Relaxed point defects in AgC2N3 (P3121)

Each is one defect in a periodic cell, named by the atoms that it adds and removes. Nearby atoms may have rearranged, and its site needn't be the most stable one. Unless it was free, the lattice is the bulk crystal's, which may come from another functional.

One N vacancy (Ag21C42N62, charge -3), loosely relaxed in r2SCAN+rVV10:
125
Lattice="-8.5362 2.957 0 -6.829 -5.9141 0 -1.7072 -2.957 23.8032" pbc="T T T"
Ag -10.935 -0.988 0.037
Ag -3.701 -0.63 0
Ag -12.982 -3.686 0.142
Ag -0.656 -0.488 0.109
Ag -6.128 -4.054 0.159
Ag -8.788 -4.035 0.188
N -11.721 -4.4 1.661
N -9.837 -1.562 1.712
N -6.402 -1.533 1.674
N -13.002 -1.319 1.661
N -8.236 1.199 1.666
N -3.011 -1.476 1.764
N -8.551 -4.589 2.569
C -11.436 -4.651 2.773
C -6.051 -1.754 2.77
C -9.535 -1.669 2.841
C -12.839 -1.618 2.79
C -7.883 1.101 2.785
C -2.655 -1.6 2.874
C -8.027 -4.553 3.622
N -5.574 -2.129 3.906
N -7.405 0.8 3.941
N -4.264 0.816 3.928
N -12.6 -2.115 3.956
N -9.095 -1.955 4.008
N -2.159 -1.904 4.02
N -7.665 -4.664 4.869
C -10.972 -4.457 5.026
C -5.706 -1.509 5.022
C -12.644 -1.521 5.091
C -9.227 -1.35 5.122
C -7.442 1.418 5.06
C -2.394 -1.411 5.183
C -7.411 -3.755 5.71
N -10.841 -4.028 6.111
N -5.707 -1.055 6.102
N -14.186 -4.111 6.174
N -12.637 -1.145 6.203
N -9.283 -0.949 6.227
N -2.528 -1.128 6.322
Ag -6.053 -5.576 7.723
Ag -7.418 -3.224 7.7
Ag -10.531 -2.97 7.848
Ag -5.783 0.108 7.785
Ag -9.139 0.412 7.782
Ag -8.818 -5.553 7.859
Ag -4.088 -2.882 7.869
N -7.383 -1.979 9.436
N -12.593 -4.862 9.595
N -10.631 -1.882 9.601
N -5.34 -4.96 9.735
N -4.02 -1.903 9.689
N -9.108 1.158 9.701
N -9.414 -4.938 9.894
C -7.391 -1.581 10.541
C -12.506 -4.454 10.685
C -10.702 -1.449 10.685
C -5.508 -4.473 10.789
C -15.883 -4.345 10.792
C -3.998 -1.508 10.789
C -9.265 -4.492 10.968
N -7.302 -0.982 11.68
N -12.316 -3.89 11.831
N -10.702 -0.824 11.812
N -7.189 -6.738 11.94
N -5.61 -3.796 11.888
N -3.873 -0.946 11.943
N -9.033 -3.902 12.101
C -7.76 -1.318 12.828
C -12.821 -4.268 12.947
C -11.134 -1.259 12.938
C -7.705 -7.13 13.046
C -6.019 -4.208 13.025
C -4.377 -1.321 13.057
C -9.525 -4.259 13.228
N -8.104 -1.45 13.944
N -13.198 -4.486 14.036
N -11.464 -1.51 14.036
N -8.087 -7.357 14.13
N -6.325 -4.431 14.139
N -4.74 -1.518 14.156
N -9.877 -4.463 14.332
Ag -14.064 -4.993 15.813
Ag -12.396 -2.009 15.798
Ag -8.962 -1.957 15.757
Ag -7.324 -4.93 15.854
Ag -5.697 -1.978 15.909
Ag -2.209 -1.974 15.855
Ag -10.86 -5.035 16.065
N -8.366 -5.581 17.503
N -15.096 -5.524 17.505
N -13.372 -2.619 17.504
N -9.925 -2.591 17.488
N -3.247 -2.647 17.484
N -6.642 -2.588 17.625
N -11.769 -5.616 17.816
C -8.67 -5.756 18.628
C -13.717 -2.815 18.611
C -10.295 -2.787 18.589
C -3.595 -2.784 18.602
C -8.677 0.192 18.589
C -6.978 -2.784 18.733
C -12.073 -5.82 18.935
N -5.761 -5.992 19.726
N -10.888 -3 19.7
N -4.158 -2.924 19.736
N -9.301 -0.024 19.682
N -9.167 -5.993 19.781
N -7.528 -3.037 19.861
N -12.634 -6.044 20.059
C -3.617 -3.391 20.819
C -8.768 -0.246 20.839
C -8.474 -5.947 20.882
C -10.367 -3.257 20.855
C -13.772 -3.238 20.889
C -6.924 -3.083 21.005
C -12.154 -6.141 21.253
N -7.955 -5.919 21.935
N -3.265 -3.816 21.853
N -8.41 -0.473 21.926
N -10.048 -3.495 21.954
N -13.449 -3.435 21.994
N -6.507 -3.149 22.094
N -11.903 -6.227 22.399
Ag -9.201 -4.303 23.695

One N vacancy (Ag21C42N62, charge +1), loosely relaxed in r2SCAN+rVV10:
125
Lattice="-8.5362 2.957 0 -6.829 -5.9141 0 -1.7072 -2.957 23.8032" pbc="T T T"
Ag -9.181 -3.815 0.016
Ag -5.738 -3.842 0.04
Ag -9.1 2.064 0.036
Ag -12.504 -3.933 0.119
Ag -7.4 -0.923 0.063
Ag -4.067 -0.81 0.065
N -9.94 -1.351 1.483
N -8.128 -4.438 1.659
N -13.232 -1.45 1.703
N -3.05 -1.431 1.722
N -8.122 1.484 1.741
N -11.517 -4.439 1.845
N -6.408 -1.476 1.762
C -9.595 -1.578 2.588
C -7.785 -4.641 2.764
C -12.905 -1.668 2.81
C -2.693 -1.645 2.82
C -7.774 1.277 2.843
C -6.074 -1.68 2.868
C -11.18 -4.609 2.957
N -9.118 -1.98 3.707
N -7.309 -5.017 3.893
N -12.453 -2.061 3.941
N -2.208 -2.039 3.937
N -5.612 -2.062 4.001
N -7.3 0.896 3.971
N -10.713 -4.958 4.099
C -9.187 -1.435 4.872
C -7.444 -4.41 5.019
C -12.561 -1.462 5.074
C -5.711 -1.454 5.128
C -2.298 -1.457 5.08
C -7.427 1.491 5.103
C -10.834 -4.34 5.22
N -9.164 -1.071 5.986
N -7.488 -3.98 6.107
N -14.293 -4.008 6.198
N -2.298 -1.056 6.18
N -12.585 -1.047 6.168
N -5.722 -1.031 6.221
N -10.865 -3.905 6.309
Ag -9.181 -0.125 7.818
Ag -9.12 -5.907 7.928
Ag -3.997 -2.992 7.938
Ag -14.291 -2.948 7.945
Ag -7.468 -2.944 7.866
Ag -5.72 0.032 7.968
Ag -10.853 -2.847 8.076
N -7.417 -1.934 9.64
N -9.176 0.922 9.599
N -5.751 -4.866 9.705
N -12.559 -4.835 9.728
N -9.145 -4.849 9.677
N -3.997 -1.928 9.679
N -10.874 -1.899 9.9
C -7.411 -1.502 10.728
C -9.161 1.351 10.691
C -12.555 -4.442 10.831
C -9.097 -4.444 10.774
C -5.725 -4.447 10.798
C -3.984 -1.482 10.762
C -10.898 -1.532 11.013
N -7.347 -6.908 11.817
N -8.956 -3.858 11.91
N -5.615 -3.85 11.932
N -7.321 -0.886 11.853
N -3.888 -0.853 11.879
N -12.458 -3.869 11.978
N -10.83 -0.981 12.173
C -7.809 -7.25 12.962
C -9.448 -4.228 13.033
C -7.765 -1.274 12.989
C -4.35 -1.242 13.009
C -12.95 -4.256 13.092
C -6.072 -4.257 13.058
C -11.308 -1.375 13.294
N -8.143 -7.41 14.078
N -9.805 -4.428 14.134
N -8.087 -1.48 14.099
N -4.693 -1.454 14.111
N -13.309 -4.462 14.192
N -6.407 -4.495 14.158
N -11.651 -1.592 14.402
Ag -14.366 -5.081 15.835
Ag -7.467 -5.073 15.809
Ag -10.795 -5.012 15.822
Ag -2.299 -2.097 15.789
Ag -9.094 -2.006 15.798
Ag -5.687 -2.021 15.807
Ag -12.901 -2.363 15.99
N -8.283 -5.571 17.621
N -11.711 -5.508 17.585
N -3.177 -2.664 17.574
N -6.542 -2.624 17.573
N -9.983 -2.545 17.57
N -15.137 -5.514 17.682
N -13.459 -2.698 18.006
C -12.088 -5.706 18.677
C -8.696 -5.748 18.702
C -6.924 -2.81 18.664
C -3.53 -2.797 18.684
C -10.287 -2.741 18.685
C -15.487 -5.698 18.784
C -13.487 -2.847 19.161
N -12.68 -5.894 19.803
N -9.287 -5.941 19.83
N -7.505 -3.039 19.788
N -4.098 -2.963 19.829
N -10.83 -2.948 19.827
N -9.21 0.052 19.933
C -13.483 -3.054 20.512
C -6.93 -3.18 20.931
C -8.689 -6.122 20.956
C -12.119 -6.05 20.951
C -10.287 -3.153 20.971
C -3.525 -3.147 20.967
C -8.623 -0.194 21.05
N -13.449 -3.201 21.668
N -8.268 -6.288 22.035
N -6.553 -3.342 22.027
N -15.07 -6.316 22.139
N -11.774 -6.168 22.064
N -9.985 -3.346 22.087
N -3.172 -3.342 22.067
Ag -12.846 -3.54 23.668

One N vacancy (Ag21C42N62, charge -1), loosely relaxed in r2SCAN+rVV10:
125
Lattice="-8.5362 2.957 0 -6.829 -5.9141 0 -1.7072 -2.957 23.8032" pbc="T T T"
Ag -12.53 -3.888 0.008
Ag -5.703 -3.893 0.025
Ag -4.012 -0.943 0.02
Ag -9.147 2.075 0.056
Ag -8.851 -3.956 0.393
N -6.491 -1.458 1.62
N -11.456 -4.401 1.68
N -13.257 -1.474 1.721
N -3.02 -1.462 1.734
N -9.882 -1.436 1.668
N -8.114 1.503 1.726
N -8.035 -4.605 2.204
C -6.121 -1.662 2.719
C -11.175 -4.636 2.797
C -12.929 -1.702 2.823
C -9.561 -1.585 2.79
C -2.664 -1.616 2.843
C -7.765 1.273 2.823
C -7.812 -4.446 3.355
N -5.603 -2.027 3.829
N -10.767 -5.048 3.937
N -9.096 -1.936 3.924
N -7.28 0.878 3.94
N -12.478 -2.106 3.953
N -2.157 -1.942 3.97
N -7.616 -4.551 4.633
C -5.72 -1.448 4.975
C -10.823 -4.43 5.06
C -12.606 -1.501 5.082
C -9.206 -1.354 5.063
C -2.352 -1.411 5.131
C -7.387 1.467 5.085
C -7.495 -3.669 5.544
N -10.815 -3.999 6.147
N -5.683 -1.005 6.057
N -14.208 -4.053 6.192
N -12.651 -1.074 6.17
N -9.266 -0.931 6.155
N -2.462 -1.082 6.256
Ag -7.464 -3.26 7.545
Ag -6.044 -5.63 7.781
Ag -5.743 0.011 7.832
Ag -8.9 -5.634 7.861
Ag -10.614 -3.036 7.944
Ag -4.166 -2.968 7.916
Ag -9.203 0.192 7.865
N -7.438 -2.081 9.338
N -12.599 -4.897 9.61
N -10.709 -1.926 9.656
N -4.085 -1.935 9.682
N -9.156 1.108 9.693
N -5.487 -4.985 9.759
N -9.34 -4.977 9.863
C -7.44 -1.678 10.443
C -12.551 -4.495 10.707
C -10.772 -1.481 10.735
C -5.602 -4.508 10.823
C -4.037 -1.525 10.777
C -9.112 1.491 10.797
C -9.262 -4.546 10.95
N -7.353 -1.072 11.575
N -12.406 -3.928 11.856
N -5.63 -3.852 11.936
N -3.894 -0.95 11.92
N -10.768 -0.843 11.852
N -7.254 -6.835 11.953
N -9.105 -3.959 12.092
C -7.785 -1.389 12.738
C -12.906 -4.312 12.971
C -11.186 -1.281 12.98
C -4.39 -1.327 13.037
C -7.772 -7.214 13.06
C -6.072 -4.256 13.064
C -9.592 -4.321 13.218
N -8.099 -1.503 13.865
N -13.278 -4.529 14.063
N -11.494 -1.536 14.085
N -4.747 -1.531 14.136
N -8.148 -7.427 14.151
N -6.395 -4.479 14.174
N -9.939 -4.514 14.328
Ag -9.01 -1.992 15.648
Ag -14.193 -5.076 15.809
Ag -7.46 -4.984 15.844
Ag -12.54 -2.079 15.757
Ag -2.301 -2.082 15.852
Ag -5.739 -2.003 15.85
Ag -10.973 -5.074 16.035
N -9.916 -2.519 17.442
N -13.44 -2.568 17.531
N -15.074 -5.512 17.608
N -8.363 -5.509 17.612
N -3.188 -2.6 17.624
N -6.589 -2.532 17.626
N -11.755 -5.556 17.891
C -10.306 -2.69 18.537
C -13.807 -2.767 18.625
C -15.466 -5.702 18.695
C -8.703 -5.721 18.713
C -3.569 -2.778 18.717
C -6.975 -2.737 18.711
C -12.028 -5.755 19.014
N -10.902 -2.864 19.662
N -5.843 -5.946 19.754
N -7.565 -2.962 19.831
N -4.15 -2.966 19.848
N -9.233 0.015 19.817
N -9.251 -5.95 19.851
N -12.515 -5.96 20.185
C -10.373 -3.123 20.804
C -13.797 -3.152 20.888
C -8.651 -6.133 20.971
C -6.989 -3.157 20.963
C -3.564 -3.176 20.974
C -8.68 -0.205 20.956
C -11.908 -6.178 21.298
N -10.054 -3.358 21.906
N -13.419 -3.312 21.984
N -8.257 -6.303 22.06
N -3.181 -3.371 22.062
N -6.617 -3.344 22.058
N -8.332 -0.406 22.056
N -11.515 -6.376 22.389
Ag -9.228 -3.883 23.721
Ag -12.557 -3.806 23.768

One N vacancy (Ag21C42N62, charge -2, atomic moments summing to 0.6 μB), loosely relaxed in r2SCAN+rVV10:
125
Lattice="-8.5362 2.957 0 -6.829 -5.9141 0 -1.7072 -2.957 23.8032" pbc="T T T"
Ag -12.689 -3.834 0.012
Ag -10.949 -0.889 0.019
Ag -3.947 -0.86 0.037
Ag -5.994 -3.996 0.106
Ag -0.69 -0.598 0.12
Ag -8.803 -3.992 0.401
N -11.606 -4.448 1.66
N -13.291 -1.495 1.727
N -9.929 -1.481 1.711
N -6.496 -1.532 1.656
N -3.057 -1.546 1.748
N -8.175 1.436 1.685
N -8.417 -4.658 2.384
C -11.317 -4.674 2.778
C -13.004 -1.719 2.845
C -6.117 -1.722 2.753
C -9.584 -1.633 2.824
C -7.841 1.239 2.796
C -2.68 -1.627 2.858
C -7.92 -4.541 3.467
N -5.594 -2.07 3.867
N -7.376 0.842 3.923
N -4.117 0.823 3.926
N -12.575 -2.13 3.981
N -9.104 -1.964 3.959
N -2.148 -1.897 3.989
N -7.583 -4.585 4.689
C -10.916 -4.448 5.034
C -5.716 -1.47 5
C -12.607 -1.517 5.11
C -9.214 -1.365 5.085
C -7.437 1.439 5.062
C -2.377 -1.388 5.15
C -7.277 -3.785 5.643
N -10.866 -4.006 6.118
N -5.692 -0.992 6.067
N -14.223 -4.088 6.173
N -12.545 -1.105 6.205
N -9.253 -0.95 6.181
N -2.502 -1.09 6.283
Ag -6.098 -5.514 7.647
Ag -7.496 -3.169 7.592
Ag -8.896 -5.533 7.822
Ag -5.752 0.099 7.799
Ag -9.175 0.299 7.827
Ag -10.5 -2.998 7.879
Ag -4.064 -2.883 7.897
N -7.402 -1.985 9.371
N -12.593 -4.85 9.592
N -10.685 -1.895 9.619
N -5.468 -4.944 9.696
N -4.044 -1.89 9.693
N -9.135 1.153 9.679
N -9.364 -4.972 9.919
C -7.412 -1.607 10.484
C -12.526 -4.443 10.685
C -10.734 -1.463 10.704
C -5.577 -4.476 10.766
C -15.903 -4.373 10.778
C -4.015 -1.496 10.792
C -9.259 -4.531 10.999
N -7.324 -1.02 11.628
N -12.364 -3.875 11.833
N -10.72 -0.838 11.833
N -7.202 -6.783 11.933
N -5.606 -3.828 11.887
N -3.891 -0.933 11.946
N -9.071 -3.941 12.138
C -7.762 -1.356 12.781
C -12.853 -4.28 12.946
C -7.718 -7.17 13.038
C -6.024 -4.242 13.02
C -11.14 -1.278 12.959
C -4.377 -1.328 13.06
C -9.557 -4.309 13.261
N -8.077 -1.482 13.909
N -13.217 -4.517 14.036
N -8.093 -7.391 14.128
N -6.324 -4.471 14.135
N -11.448 -1.535 14.063
N -4.722 -1.545 14.161
N -9.898 -4.508 14.373
Ag -8.998 -2.008 15.686
Ag -14.134 -5.06 15.783
Ag -7.375 -4.969 15.819
Ag -12.476 -2.072 15.759
Ag -2.26 -2.041 15.818
Ag -5.743 -2.01 15.868
Ag -10.933 -5.092 16.076
N -8.33 -5.538 17.544
N -13.386 -2.595 17.522
N -9.915 -2.553 17.478
N -3.197 -2.628 17.536
N -15.061 -5.516 17.556
N -6.612 -2.551 17.634
N -11.758 -5.593 17.899
C -13.751 -2.79 18.619
C -3.567 -2.784 18.639
C -10.297 -2.723 18.576
C -8.636 0.205 18.639
C -8.662 -5.737 18.653
C -6.977 -2.767 18.726
C -12.015 -5.798 19.026
N -5.798 -5.966 19.74
N -10.893 -2.893 19.699
N -9.249 -0.002 19.747
N -9.207 -5.973 19.789
N -7.549 -3.018 19.848
N -4.145 -2.953 19.77
N -12.507 -6.009 20.191
C -10.368 -3.164 20.844
C -8.585 -6.092 20.913
C -13.781 -3.187 20.889
C -3.566 -3.227 20.891
C -8.715 -0.204 20.9
C -6.957 -3.146 20.985
C -11.925 -6.198 21.323
N -10.049 -3.409 21.943
N -8.154 -6.202 21.997
N -3.185 -3.501 21.963
N -13.432 -3.362 21.991
N -8.381 -0.398 22.004
N -6.562 -3.275 22.079
N -11.574 -6.362 22.434
Ag -9.256 -4.008 23.749

One Ag vacancy (Ag20C42N63, charge -1), loosely relaxed in r2SCAN+rVV10:
125
Lattice="-8.5362 2.957 0 -6.829 -5.9141 0 -1.7072 -2.957 23.8032" pbc="T T T"
Ag -12.579 -3.911 0.031
Ag -5.716 -3.904 0.037
Ag -10.836 -0.957 0.045
Ag -3.995 -0.96 0.037
Ag -9.094 -3.913 0.063
Ag -7.435 -0.937 0.051
Ag -9.103 2.023 0.063
N -11.577 -4.481 1.729
N -8.146 -4.47 1.793
N -13.27 -1.5 1.751
N -9.861 -1.516 1.764
N -6.459 -1.509 1.761
N -3.024 -1.522 1.755
N -8.142 1.468 1.785
C -11.23 -4.704 2.829
C -7.803 -4.708 2.891
C -2.692 -1.751 2.858
C -12.938 -1.743 2.852
C -9.52 -1.743 2.865
C -6.11 -1.748 2.857
C -7.789 1.24 2.885
N -10.758 -5.104 3.95
N -7.34 -5.124 4.01
N -12.481 -2.156 3.974
N -5.639 -2.164 3.973
N -2.241 -2.152 3.989
N -9.053 -2.144 3.989
N -7.296 0.838 3.991
C -10.836 -4.495 5.082
C -12.59 -1.584 5.128
C -9.162 -1.553 5.13
C -5.722 -1.566 5.113
C -2.35 -1.554 5.125
C -7.432 -4.54 5.158
C -7.437 1.319 5.186
N -10.829 -4.077 6.176
N -12.598 -1.181 6.226
N -9.202 -1.159 6.235
N -5.714 -1.157 6.211
N -2.372 -1.135 6.218
N -7.45 -4.13 6.253
N -7.47 1.607 6.328
Ag -5.788 0.15 7.83
Ag -8.947 0.26 7.801
Ag -10.74 -2.883 7.876
Ag -9.219 -5.97 7.979
Ag -4.174 -3.191 8.059
Ag -7.339 -3.141 8.061
N -5.768 -4.554 9.535
N -12.569 -4.745 9.619
N -10.82 -1.816 9.647
N -7.494 -1.777 9.648
N -9.137 1.194 9.64
N -9.19 -4.797 9.689
N -4.005 -1.822 9.655
C -15.959 -4.324 10.74
C -12.567 -4.332 10.712
C -5.74 -4.271 10.679
C -10.823 -1.403 10.743
C -7.462 -1.375 10.748
C -9.166 -4.377 10.782
C -4.02 -1.411 10.753
N -7.344 -6.707 11.894
N -9.057 -3.771 11.913
N -5.605 -3.79 11.875
N -12.471 -3.745 11.859
N -10.739 -0.809 11.882
N -7.356 -0.784 11.889
N -3.94 -0.802 11.889
C -7.811 -7.128 13.009
C -12.922 -4.159 12.983
C -9.52 -4.168 13.041
C -6.084 -4.195 12.986
C -11.217 -1.213 13
C -7.81 -1.196 13.014
C -4.402 -1.214 13.01
N -8.158 -7.368 14.107
N -13.251 -4.398 14.086
N -9.863 -4.393 14.141
N -6.427 -4.425 14.088
N -4.747 -1.451 14.107
N -11.567 -1.439 14.098
N -8.142 -1.435 14.115
Ag -10.85 -4.968 15.849
Ag -7.393 -4.984 15.807
Ag -14.224 -4.947 15.806
Ag -12.562 -1.996 15.809
Ag -9.122 -1.99 15.831
Ag -5.715 -2.024 15.822
Ag -2.301 -2.02 15.825
N -15.095 -5.483 17.59
N -11.707 -5.503 17.638
N -8.274 -5.493 17.595
N -13.399 -2.522 17.611
N -9.993 -2.54 17.609
N -6.576 -2.537 17.615
N -3.162 -2.535 17.622
C -15.468 -5.69 18.681
C -12.067 -5.709 18.733
C -8.639 -5.692 18.691
C -13.764 -2.734 18.704
C -10.36 -2.741 18.703
C -6.945 -2.743 18.708
C -3.519 -2.739 18.719
N -9.21 -5.903 19.822
N -5.8 -5.917 19.832
N -10.932 -2.955 19.834
N -7.519 -2.964 19.837
N -9.219 0.003 19.806
N -12.635 -5.931 19.865
N -4.084 -2.955 19.853
C -8.653 -0.216 20.94
C -12.057 -6.144 20.992
C -8.641 -6.126 20.952
C -13.765 -3.177 20.963
C -10.36 -3.177 20.963
C -6.944 -3.177 20.966
C -3.511 -3.177 20.982
N -8.282 -6.334 22.048
N -8.296 -0.421 22.036
N -11.684 -6.345 22.085
N -13.402 -3.382 22.058
N -9.994 -3.384 22.057
N -6.574 -3.378 22.059
N -3.146 -3.385 22.075

One C vacancy (Ag21C41N63, charge -3, atomic moments summing to 0.7 μB), loosely relaxed in r2SCAN+rVV10:
125
Lattice="-8.5362 2.957 0 -6.829 -5.9141 0 -1.7072 -2.957 23.8032" pbc="T T T"
Ag -0.654 -0.567 0.02
Ag -9.087 -3.795 0.21
Ag -5.977 -3.844 0.236
Ag -12.923 -3.652 0.231
Ag -3.946 -0.735 0.169
Ag -10.903 -0.638 0.178
Ag -7.644 -0.244 0.478
N -6.081 -1.567 1.418
N -8.006 1.65 1.53
N -11.32 -4.337 1.571
N -12.924 -1.423 1.649
N -9.63 -1.354 1.715
N -2.827 -1.428 1.819
N -7.92 -4.152 1.914
C -7.445 -4.995 2.614
C -5.891 -1.77 2.57
C -11.082 -4.606 2.696
C -12.668 -1.653 2.782
C -9.34 -1.63 2.823
C -8.001 1.901 2.795
C -2.589 -1.644 2.953
N -6.912 -5.842 3.377
N -5.599 -2.18 3.743
N -7.371 1.065 3.702
N -10.713 -5.067 3.832
N -12.265 -2.069 3.915
N -8.948 -2.086 3.949
N -2.27 -2.07 4.114
C -5.612 -1.505 4.837
C -7.35 1.39 4.933
C -10.766 -4.477 4.97
C -12.308 -1.49 5.069
C -9.003 -1.489 5.084
C -2.295 -1.448 5.241
N -5.539 -1.022 5.902
N -10.749 -4.089 6.075
N -7.257 1.554 6.107
N -12.236 -1.095 6.174
N -9.005 -1.11 6.195
N -2.285 -1.04 6.346
N -6.778 -3.988 7.13
Ag -8.569 -5.118 7.565
Ag -9.108 0.438 7.641
Ag -14.229 -2.915 7.66
Ag -5.912 -0.023 7.723
Ag -10.833 -2.941 7.789
Ag -4.955 -2.914 7.818
Ag -7.706 -2.485 8.146
N -12.69 -5.063 9.626
N -11.058 -1.955 9.587
N -4.151 -2.049 9.634
N -9.427 1.222 9.552
N -5.684 -5.166 9.731
N -9.409 -4.931 9.724
N -8.031 -1.491 9.93
C -12.606 -4.62 10.704
C -10.963 -1.558 10.68
C -4.115 -1.637 10.728
C -9.305 1.548 10.665
C -5.741 -4.639 10.773
C -9.305 -4.524 10.819
C -7.751 -1.271 11.041
N -7.379 -6.831 11.841
N -12.414 -4.014 11.829
N -10.774 -0.999 11.831
N -5.703 -3.959 11.877
N -3.963 -1.067 11.884
N -9.115 -3.962 11.978
N -7.369 -0.891 12.215
C -7.807 -7.278 12.956
C -12.897 -4.314 12.973
C -6.147 -4.338 13.014
C -11.237 -1.39 12.958
C -4.417 -1.442 13.016
C -9.566 -4.374 13.098
C -7.848 -1.329 13.314
N -8.083 -7.561 14.063
N -6.472 -4.535 14.127
N -13.238 -4.438 14.09
N -11.566 -1.609 14.066
N -4.724 -1.642 14.136
N -9.882 -4.621 14.206
N -8.16 -1.632 14.405
Ag -14.187 -4.949 15.828
Ag -12.51 -2.103 15.828
Ag -2.272 -2.104 15.766
Ag -10.871 -5.106 15.931
Ag -7.433 -5.055 15.853
Ag -5.713 -2.121 15.879
Ag -9.228 -2.17 16.042
N -15.125 -5.554 17.548
N -3.196 -2.586 17.522
N -8.318 -5.567 17.628
N -13.406 -2.578 17.625
N -11.758 -5.595 17.717
N -6.649 -2.597 17.657
N -10.133 -2.671 17.784
C -3.574 -2.758 18.619
C -8.681 0.206 18.647
C -8.689 -5.727 18.731
C -13.782 -2.753 18.724
C -12.107 -5.757 18.826
C -6.994 -2.769 18.767
C -10.475 -2.831 18.894
N -4.163 -2.961 19.738
N -5.835 -5.91 19.844
N -9.275 0.024 19.766
N -9.269 -5.905 19.859
N -7.552 -2.966 19.904
N -12.673 -5.943 19.959
N -11.029 -2.998 20.034
C -3.588 -3.082 20.887
C -8.689 -0.144 20.909
C -8.672 -6.086 20.994
C -13.819 -3.088 21.004
C -6.952 -3.095 21.042
C -12.094 -6.094 21.105
C -10.401 -3.225 21.145
N -15.107 -6.219 21.992
N -3.217 -3.208 21.986
N -8.264 -6.26 22.075
N -13.462 -3.221 22.109
N -6.537 -3.222 22.128
N -11.709 -6.241 22.2
N -9.956 -3.456 22.202

One interstitial N atom (Ag21C42N64, charge +1), loosely relaxed in r2SCAN+rVV10:
127
Lattice="-8.5362 2.957 0 -6.829 -5.9141 0 -1.7072 -2.957 23.8032" pbc="T T T"
Ag -9.42 -3.18 0.144
Ag -10.741 -0.636 0.116
N -7.052 -5.047 1.129
N -8.188 -4.374 1.517
N -11.447 -4.488 1.723
N -6.378 -1.706 1.674
N -12.811 -1.355 1.674
N -2.757 -1.328 1.663
N -9.681 -1.5 1.753
N -7.942 1.169 1.757
C -7.331 -4.794 2.458
C -11.035 -4.653 2.81
C -5.966 -1.788 2.773
C -12.598 -1.65 2.794
C -2.489 -1.623 2.772
C -9.333 -1.62 2.873
C -7.563 1.111 2.867
N -6.879 -4.981 3.629
N -10.447 -4.957 3.911
N -12.246 -2.1 3.938
N -5.4 -2.044 3.894
N -10.613 0.871 3.893
N -8.816 -1.928 3.995
N -7.046 0.88 4.015
C -7.324 -4.478 4.75
C -5.633 -1.52 5.046
C -2.232 -1.527 5.044
C -10.694 -4.442 5.069
C -12.427 -1.512 5.071
C -7.29 1.488 5.124
C -9.024 -1.41 5.154
N -7.501 -4.123 5.849
N -2.294 -1.137 6.144
N -10.809 -4.07 6.173
N -14.244 -3.974 6.197
N -5.734 -1.159 6.157
N -12.522 -1.106 6.164
N -9.105 -1.046 6.264
Ag -7.544 -3.268 7.773
Ag -9.161 -6.105 7.942
Ag -5.774 -0.139 7.935
Ag -10.899 -3.084 7.969
Ag -4.068 -3.091 7.963
Ag -14.329 -3.014 7.999
Ag -9.169 -0.055 8.052
N -7.55 -2.064 9.482
N -12.655 -4.896 9.634
N -9.239 -4.94 9.627
N -5.843 -4.907 9.747
N -4.148 -1.96 9.676
N -10.946 -1.943 9.683
N -9.24 1.039 9.778
C -7.517 -1.653 10.585
C -12.645 -4.509 10.742
C -9.209 -4.509 10.717
C -5.819 -4.504 10.848
C -10.941 -1.533 10.783
C -4.102 -1.541 10.771
C -9.226 1.427 10.885
N -7.393 -1.046 11.707
N -9.098 -3.883 11.83
N -12.549 -3.921 11.877
N -10.854 -0.928 11.91
N -3.969 -0.934 11.894
N -7.413 -6.865 12.025
N -5.702 -3.912 11.98
C -7.862 -1.376 12.857
C -13.012 -4.314 13.009
C -9.556 -4.254 12.971
C -11.303 -1.327 13.045
C -4.456 -1.305 13.024
C -7.907 -7.252 13.145
C -6.178 -4.291 13.11
N -8.208 -1.536 13.966
N -13.357 -4.537 14.107
N -9.898 -4.458 14.072
N -11.634 -1.556 14.146
N -4.821 -1.513 14.117
N -8.274 -7.476 14.236
N -6.531 -4.505 14.208
Ag -10.822 -4.946 15.816
Ag -9.102 -1.982 15.775
Ag -14.3 -5.026 15.868
Ag -12.58 -2.029 15.894
Ag -5.736 -2.014 15.875
Ag -7.502 -4.994 15.952
Ag -2.404 -2.048 15.985
N -11.729 -5.414 17.578
N -9.968 -2.444 17.599
N -15.181 -5.449 17.676
N -13.461 -2.504 17.679
N -6.597 -2.51 17.663
N -8.361 -5.466 17.753
N -3.253 -2.513 17.79
C -12.139 -5.606 18.657
C -10.347 -2.644 18.689
C -8.735 -5.655 18.846
C -15.545 -5.615 18.776
C -5.303 -5.636 18.773
C -6.991 -2.666 18.754
C -3.61 -2.699 18.889
N -12.753 -5.804 19.769
N -10.924 -2.867 19.82
N -5.879 -5.818 19.909
N -7.583 -2.828 19.886
N -9.282 0.125 19.92
N -9.305 -5.866 19.981
N -4.166 -2.899 20.032
C -12.208 -6.034 20.907
C -13.86 -3.052 21.043
C -7.043 -3.064 21.021
C -10.388 -3.028 20.969
C -15.552 -5.995 21.051
C -8.743 -6.046 21.115
C -3.587 -3.112 21.155
N -11.868 -6.286 22
N -6.739 -3.269 22.139
N -10.074 -3.169 22.099
N -15.219 -6.162 22.17
N -8.397 -6.185 22.235
N -13.53 -3.228 22.16
N -3.232 -3.31 22.26
Ag -7.094 -6.854 23.74
Ag -8.941 -3.986 23.674
Ag -5.581 -3.781 23.778
Ag -10.575 -1.189 23.776
Ag -7.306 -1.036 23.761
